Relaxed structures: Pm-3m KZnF3(100) on Fd-3m Si(110)

4 cells of KZnF3(100) on 3 of Si(110), with [011] along [001]; the film is strained by +1.0% and −4.8% in the plane and +1.8% along its normal. The learned potential PET-MAD placed the film on the substrate, for up to three pairs of terminations. DFT then relaxed up to 6 Å on each side of the interface, with the rest of the substrate held and the rest of the film rigid, and the same atoms of each slab alone.

The interface (60 F, 6 H, 20 K, 72 Si and 20 Zn atoms), relaxed in r2SCAN+rVV10:
178
Lattice="0 5.431 0 -11.5209 0 0 0 0 57.6" pbc="T T F"
H -11.513 2.223 6.845
H -7.673 2.223 6.845
H -3.832 2.223 6.845
H -9.589 4.58 6.845
H -5.749 4.58 6.845
H -1.909 4.58 6.845
Si -9.593 0.02 8.06
Si -5.753 0.02 8.06
Si -1.913 0.02 8.06
Si -11.513 1.355 8.061
Si -7.672 1.355 8.061
Si -3.832 1.355 8.061
Si -11.515 2.723 9.961
Si -7.675 2.723 9.961
Si -3.834 2.723 9.961
Si -9.594 4.077 9.959
Si -5.754 4.077 9.959
Si -1.914 4.077 9.959
Si -9.599 0.004 11.875
Si -5.758 0.004 11.875
Si -1.918 0.004 11.875
Si -11.517 1.359 11.873
Si -7.677 1.359 11.873
Si -3.836 1.359 11.873
Si -7.681 2.716 13.788
Si -3.84 2.716 13.788
Si 0 2.716 13.788
Si -9.601 4.073 13.788
Si -5.76 4.073 13.788
Si -1.92 4.073 13.788
Si -9.601 0 15.708
Si -5.76 0 15.708
Si -1.92 0 15.708
Si -7.681 1.358 15.708
Si -3.84 1.358 15.708
Si 0 1.358 15.708
Si -7.681 2.716 17.628
Si -3.84 2.716 17.628
Si 0 2.716 17.628
Si -9.601 4.073 17.628
Si -5.76 4.073 17.628
Si -1.92 4.073 17.628
Si -9.601 0 19.548
Si -5.76 0 19.548
Si -1.92 0 19.548
Si -7.681 1.358 19.548
Si -3.84 1.358 19.548
Si 0 1.358 19.548
Si -7.681 2.716 21.468
Si -3.84 2.716 21.468
Si 0 2.716 21.468
Si -9.601 4.073 21.468
Si -5.76 4.073 21.468
Si -1.92 4.073 21.468
Si -9.601 0 23.389
Si -5.76 0 23.389
Si -1.92 0 23.389
Si -7.681 1.358 23.389
Si -3.84 1.358 23.389
Si 0 1.358 23.389
Si -7.682 2.744 25.306
Si -3.842 2.709 25.301
Si 0 2.708 25.302
Si -9.614 4.084 25.329
Si -5.75 4.084 25.329
Si -1.921 4.057 25.297
Si -7.683 1.314 27.218
Si -3.788 1.354 27.22
Si -0.056 1.354 27.221
Si -1.922 5.372 27.223
Si -9.634 0.012 27.255
Si -5.73 0.015 27.253
Si -7.683 3.031 28.765
Si -3.78 2.775 29.075
Si -0.065 2.774 29.077
Si -9.666 4.123 29.233
Si -5.7 4.124 29.228
Si -1.922 4.222 29.268
F -3.821 1.812 30.403
F -0.027 1.81 30.404
Zn -1.922 0.126 31.293
Zn -10.013 4.787 31.466
Zn -5.354 4.781 31.46
F -3.546 4.633 32.086
F -0.301 4.628 32.089
F -9.136 0.812 32.336
F -6.252 0.784 32.346
F -9.067 3.44 32.506
F -6.277 3.415 32.497
Zn -7.683 2.083 32.557
F -1.926 1.342 32.761
K -10.649 2.005 34.218
K -4.704 1.982 34.2
K -1.926 4.632 34.332
F -7.68 1.972 34.506
F -10.552 4.744 34.516
K -7.673 4.725 34.51
F -4.799 4.728 34.515
F -3.363 3.223 36.35
F -3.222 0.539 36.421
F -0.479 0.676 36.417
F -0.595 3.355 36.362
Zn -10.549 4.689 36.443
Zn -4.803 4.687 36.442
Zn -7.676 1.974 36.533
F -9.2 3.245 36.541
F -9.052 0.552 36.586
F -6.159 0.696 36.562
Zn -1.917 1.956 36.611
F -6.294 3.389 36.562
K -10.556 1.962 38.549
F -7.675 1.962 38.549
K -4.795 1.962 38.549
F -1.915 1.962 38.549
F -10.556 4.678 38.549
K -7.675 4.678 38.549
F -4.795 4.678 38.549
K -1.915 4.678 38.549
F -9.116 0.604 40.602
F -6.235 0.604 40.602
F -3.355 0.604 40.602
F -0.475 0.604 40.602
Zn -7.675 1.962 40.602
Zn -1.915 1.962 40.602
F -9.116 3.32 40.602
F -6.235 3.32 40.602
F -3.355 3.32 40.602
F -0.475 3.32 40.602
Zn -10.556 4.678 40.602
Zn -4.795 4.678 40.602
K -10.556 1.962 42.655
F -7.675 1.962 42.655
K -4.795 1.962 42.655
F -1.915 1.962 42.655
F -10.556 4.678 42.655
K -7.675 4.678 42.655
F -4.795 4.678 42.655
K -1.915 4.678 42.655
F -9.116 0.604 44.709
F -6.235 0.604 44.709
F -3.355 0.604 44.709
F -0.475 0.604 44.709
Zn -7.675 1.962 44.709
Zn -1.915 1.962 44.709
F -9.116 3.32 44.709
F -6.235 3.32 44.709
F -3.355 3.32 44.709
F -0.475 3.32 44.709
Zn -10.556 4.678 44.709
Zn -4.795 4.678 44.709
K -10.557 1.961 46.729
K -4.797 1.961 46.729
K -7.677 4.677 46.729
K -1.917 4.677 46.729
F -7.676 1.963 46.754
F -1.915 1.963 46.754
F -10.556 4.678 46.754
F -4.796 4.678 46.754
F -9.116 0.604 48.775
F -6.235 0.605 48.776
F -3.355 0.604 48.775
F -0.475 0.605 48.776
Zn -7.677 1.962 48.816
Zn -1.917 1.962 48.816
F -9.115 3.321 48.776
F -6.236 3.32 48.775
F -3.355 3.321 48.776
F -0.475 3.32 48.775
Zn -10.557 4.678 48.816
Zn -4.797 4.678 48.816
K -10.555 1.965 50.7
K -4.795 1.965 50.7
K -7.675 4.681 50.7
K -1.915 4.681 50.7
F -7.678 1.964 50.84
F -1.918 1.964 50.84
F -10.559 4.68 50.84
F -4.798 4.68 50.84

The strained slab of Pm-3m KZnF3(100) alone (60 F, 20 K and 20 Zn atoms), relaxed in r2SCAN+rVV10:
100
Lattice="0 5.431 0 -11.5209 0 0 0 0 32" pbc="T T F"
F -9.122 0.539 6.766
F -6.242 0.539 6.766
F -3.362 0.539 6.766
F -0.481 0.539 6.766
F -9.122 3.255 6.766
F -6.242 3.255 6.766
F -3.361 3.255 6.766
F -0.482 3.255 6.766
Zn -7.682 1.897 6.853
Zn -1.921 1.897 6.853
Zn -10.562 4.612 6.853
Zn -4.802 4.612 6.853
K -10.561 1.896 8.796
K -4.801 1.896 8.796
K -7.681 4.612 8.796
K -1.921 4.612 8.796
F -7.682 1.896 8.855
F -1.921 1.896 8.855
F -10.562 4.612 8.855
F -4.802 4.612 8.855
F -9.121 0.538 10.889
F -6.24 0.537 10.89
F -3.361 0.538 10.889
F -0.48 0.537 10.89
Zn -7.681 1.895 10.902
Zn -1.92 1.895 10.902
F -9.121 3.253 10.89
F -6.241 3.253 10.889
F -3.36 3.253 10.89
F -0.48 3.253 10.889
Zn -10.561 4.611 10.902
Zn -4.801 4.611 10.902
K -10.56 1.895 12.938
F -7.68 1.895 12.938
K -4.8 1.895 12.938
F -1.92 1.895 12.938
F -10.56 4.61 12.938
K -7.68 4.61 12.938
F -4.8 4.61 12.938
K -1.92 4.61 12.938
F -9.12 0.537 14.992
F -6.24 0.537 14.992
F -3.36 0.537 14.992
F -0.48 0.537 14.992
Zn -7.68 1.895 14.992
Zn -1.92 1.895 14.992
F -9.12 3.252 14.992
F -6.24 3.252 14.992
F -3.36 3.252 14.992
F -0.48 3.252 14.992
Zn -10.56 4.61 14.992
Zn -4.8 4.61 14.992
K -10.56 1.895 17.045
F -7.68 1.895 17.045
K -4.8 1.895 17.045
F -1.92 1.895 17.045
F -10.56 4.61 17.045
K -7.68 4.61 17.045
F -4.8 4.61 17.045
K -1.92 4.61 17.045
F -9.12 0.537 19.098
F -6.24 0.537 19.098
F -3.36 0.537 19.098
F -0.48 0.537 19.098
Zn -7.68 1.895 19.098
Zn -1.92 1.895 19.098
F -9.12 3.252 19.098
F -6.24 3.252 19.098
F -3.36 3.252 19.098
F -0.48 3.252 19.098
Zn -10.56 4.61 19.098
Zn -4.8 4.61 19.098
K -10.562 1.894 21.119
F -7.681 1.895 21.143
K -4.802 1.894 21.119
F -1.92 1.895 21.143
F -10.561 4.611 21.143
K -7.682 4.609 21.119
F -4.8 4.611 21.143
K -1.922 4.609 21.119
F -9.121 0.537 23.165
F -6.24 0.538 23.166
F -3.36 0.537 23.165
F -0.479 0.538 23.166
Zn -7.682 1.895 23.206
Zn -1.921 1.895 23.206
F -9.12 3.253 23.166
F -6.24 3.252 23.165
F -3.36 3.253 23.166
F -0.48 3.252 23.165
Zn -10.562 4.611 23.206
Zn -4.802 4.611 23.206
K -10.56 1.898 25.09
K -4.8 1.898 25.09
K -7.68 4.613 25.09
K -1.92 4.613 25.09
F -7.683 1.897 25.23
F -1.923 1.897 25.23
F -10.564 4.612 25.23
F -4.803 4.612 25.23

The interface (60 F, 6 H, 20 K, 72 Si and 20 Zn atoms), relaxed in r2SCAN+rVV10:
178
Lattice="0 5.431 0 -11.5209 0 0 0 0 57.6" pbc="T T F"
H -11.513 2.223 6.688
H -7.673 2.223 6.688
H -3.832 2.223 6.688
H -9.589 4.58 6.688
H -5.749 4.58 6.688
H -1.909 4.58 6.688
Si -9.593 0.02 7.903
Si -5.753 0.02 7.903
Si -1.913 0.02 7.903
Si -11.513 1.355 7.904
Si -7.672 1.355 7.904
Si -3.832 1.355 7.904
Si -11.515 2.723 9.804
Si -7.675 2.723 9.804
Si -3.834 2.723 9.804
Si -9.594 4.077 9.802
Si -5.754 4.077 9.802
Si -1.914 4.077 9.802
Si -9.599 0.004 11.717
Si -5.758 0.004 11.717
Si -1.918 0.004 11.717
Si -11.517 1.359 11.716
Si -7.677 1.359 11.716
Si -3.836 1.359 11.716
Si -7.681 2.716 13.631
Si -3.84 2.716 13.631
Si 0 2.716 13.631
Si -9.601 4.073 13.631
Si -5.76 4.073 13.631
Si -1.92 4.073 13.631
Si -9.601 0 15.551
Si -5.76 0 15.551
Si -1.92 0 15.551
Si -7.681 1.358 15.551
Si -3.84 1.358 15.551
Si 0 1.358 15.551
Si -7.681 2.716 17.471
Si -3.84 2.716 17.471
Si 0 2.716 17.471
Si -9.601 4.073 17.471
Si -5.76 4.073 17.471
Si -1.92 4.073 17.471
Si -9.601 0 19.391
Si -5.76 0 19.391
Si -1.92 0 19.391
Si -7.681 1.358 19.391
Si -3.84 1.358 19.391
Si 0 1.358 19.391
Si -7.681 2.716 21.311
Si -3.84 2.716 21.311
Si 0 2.716 21.311
Si -9.601 4.073 21.311
Si -5.76 4.073 21.311
Si -1.92 4.073 21.311
Si -9.601 0 23.232
Si -5.76 0 23.232
Si -1.92 0 23.232
Si -7.681 1.358 23.232
Si -3.84 1.358 23.232
Si 0 1.358 23.232
Si -7.676 2.69 25.174
Si -3.841 2.745 25.16
Si -0.005 2.69 25.174
Si -9.601 4.041 25.159
Si -5.764 4.098 25.175
Si -1.917 4.096 25.174
Si -5.708 0.078 27.098
Si -1.973 0.075 27.098
Si -11.471 1.278 27.096
Si -7.731 1.28 27.097
Si -3.839 1.53 27.169
Si -9.6 5.262 27.162
Si -11.404 3.026 28.626
Si -7.806 3.028 28.627
Si -5.637 3.758 28.625
Si -2.053 3.754 28.624
Si -3.846 2.474 29.406
Si -9.606 4.308 29.391
F -9.682 3.319 32.344
F -3.921 3.347 32.34
F -6.797 0.616 32.353
F -1.039 0.614 32.353
K -9.681 0.623 32.505
K -3.921 0.611 32.498
K -6.802 3.332 32.503
K -1.038 3.33 32.504
Zn -6.8 0.616 34.374
Zn -1.041 0.615 34.374
F -11.126 1.979 34.425
F -8.243 1.972 34.424
F -5.361 1.977 34.417
F -2.487 1.969 34.415
Zn -9.681 3.331 34.38
Zn -3.921 3.332 34.379
F -11.116 4.692 34.42
F -8.239 4.685 34.418
F -5.357 4.69 34.424
F -2.476 4.682 34.423
F -6.801 0.615 36.435
F -1.042 0.615 36.435
F -9.68 3.332 36.438
F -3.92 3.329 36.438
K -9.681 0.615 36.466
K -3.921 0.615 36.465
K -6.801 3.331 36.466
K -1.04 3.331 36.466
Zn -6.801 0.615 38.482
Zn -1.04 0.615 38.482
F -11.121 1.973 38.482
F -8.241 1.973 38.482
F -5.361 1.973 38.482
F -2.481 1.973 38.482
Zn -9.681 3.331 38.482
Zn -3.921 3.331 38.482
F -11.121 4.688 38.482
F -8.241 4.688 38.482
F -5.361 4.688 38.482
F -2.481 4.688 38.482
K -9.681 0.615 40.536
F -6.801 0.615 40.536
K -3.921 0.615 40.536
F -1.04 0.615 40.536
F -9.681 3.331 40.536
K -6.801 3.331 40.536
F -3.921 3.331 40.536
K -1.04 3.331 40.536
Zn -6.801 0.615 42.589
Zn -1.04 0.615 42.589
F -11.121 1.973 42.589
F -8.241 1.973 42.589
F -5.361 1.973 42.589
F -2.481 1.973 42.589
Zn -9.681 3.331 42.589
Zn -3.921 3.331 42.589
F -11.121 4.688 42.589
F -8.241 4.688 42.589
F -5.361 4.688 42.589
F -2.481 4.688 42.589
K -9.681 0.615 44.642
F -6.801 0.615 44.642
K -3.921 0.615 44.642
F -1.04 0.615 44.642
F -9.681 3.331 44.642
K -6.801 3.331 44.642
F -3.921 3.331 44.642
K -1.04 3.331 44.642
Zn -6.802 0.616 46.681
Zn -1.042 0.616 46.681
F -11.121 1.974 46.688
F -8.242 1.975 46.687
F -5.36 1.974 46.688
F -2.482 1.975 46.687
Zn -9.682 3.331 46.681
Zn -3.922 3.331 46.681
F -11.122 4.69 46.687
F -8.241 4.689 46.688
F -5.362 4.69 46.687
F -2.48 4.689 46.688
F -6.802 0.616 48.725
F -1.042 0.616 48.725
F -9.682 3.331 48.725
F -3.922 3.331 48.725
K -9.684 0.616 48.784
K -3.924 0.616 48.784
K -6.804 3.332 48.784
K -1.044 3.332 48.784
Zn -6.803 0.618 50.733
Zn -1.043 0.618 50.733
Zn -9.684 3.333 50.733
Zn -3.923 3.333 50.733
F -11.124 1.977 50.811
F -8.244 1.976 50.811
F -5.363 1.977 50.811
F -2.484 1.976 50.811
F -11.124 4.692 50.811
F -8.244 4.692 50.811
F -5.364 4.692 50.811
F -2.483 4.692 50.811

The strained slab of Pm-3m KZnF3(100) alone (60 F, 20 K and 20 Zn atoms), relaxed in r2SCAN+rVV10:
100
Lattice="0 5.431 0 -11.5209 0 0 0 0 32" pbc="T T F"
F -6.804 0.608 6.771
F -1.045 0.608 6.77
F -9.685 3.323 6.771
F -3.925 3.324 6.771
K -9.684 0.608 6.91
K -3.924 0.609 6.91
K -6.803 3.325 6.911
K -1.045 3.324 6.911
Zn -6.805 0.607 8.795
Zn -1.044 0.607 8.795
F -11.127 1.969 8.833
F -8.248 1.961 8.834
F -5.366 1.968 8.834
F -2.488 1.961 8.834
Zn -9.685 3.322 8.795
Zn -3.924 3.322 8.796
F -11.12 4.686 8.833
F -8.238 4.675 8.833
F -5.36 4.685 8.834
F -2.478 4.675 8.834
K -9.681 0.607 10.882
F -6.803 0.607 10.857
K -3.92 0.607 10.882
F -1.043 0.607 10.856
F -9.683 3.322 10.856
K -6.801 3.321 10.883
F -3.923 3.322 10.857
K -1.041 3.322 10.883
Zn -6.802 0.606 12.901
Zn -1.042 0.606 12.901
F -11.123 1.964 12.901
F -8.242 1.964 12.901
F -5.362 1.964 12.901
F -2.482 1.964 12.901
Zn -9.683 3.322 12.901
Zn -3.922 3.322 12.901
F -11.123 4.68 12.901
F -8.242 4.68 12.901
F -5.362 4.68 12.901
F -2.482 4.68 12.901
K -9.683 0.606 14.954
F -6.802 0.606 14.954
K -3.922 0.606 14.954
F -1.042 0.606 14.954
F -9.683 3.322 14.954
K -6.802 3.322 14.954
F -3.922 3.322 14.954
K -1.042 3.322 14.954
Zn -6.802 0.606 17.008
Zn -1.042 0.606 17.008
F -11.123 1.964 17.008
F -8.242 1.964 17.008
F -5.362 1.964 17.008
F -2.482 1.964 17.008
Zn -9.683 3.322 17.008
Zn -3.922 3.322 17.008
F -11.123 4.68 17.008
F -8.242 4.68 17.008
F -5.362 4.68 17.008
F -2.482 4.68 17.008
K -9.683 0.606 19.061
F -6.802 0.606 19.061
K -3.922 0.606 19.061
F -1.042 0.606 19.061
F -9.683 3.322 19.061
K -6.802 3.322 19.061
F -3.922 3.322 19.061
K -1.042 3.322 19.061
Zn -6.804 0.607 21.1
Zn -1.043 0.607 21.1
F -11.122 1.965 21.106
F -8.243 1.966 21.106
F -5.362 1.965 21.106
F -2.483 1.966 21.106
Zn -9.684 3.323 21.1
Zn -3.923 3.323 21.1
F -11.124 4.681 21.106
F -8.242 4.68 21.106
F -5.363 4.681 21.106
F -2.482 4.68 21.106
F -6.804 0.607 23.143
F -1.043 0.607 23.143
F -9.684 3.323 23.143
F -3.924 3.323 23.143
K -9.686 0.607 23.203
K -3.926 0.607 23.203
K -6.806 3.323 23.203
K -1.045 3.323 23.203
Zn -6.805 0.609 25.152
Zn -1.044 0.609 25.152
F -11.125 1.968 25.23
F -8.246 1.967 25.23
F -5.365 1.968 25.23
F -2.485 1.967 25.23
Zn -9.685 3.325 25.152
Zn -3.925 3.325 25.152
F -11.126 4.683 25.23
F -8.245 4.684 25.23
F -5.365 4.683 25.23
F -2.485 4.684 25.23
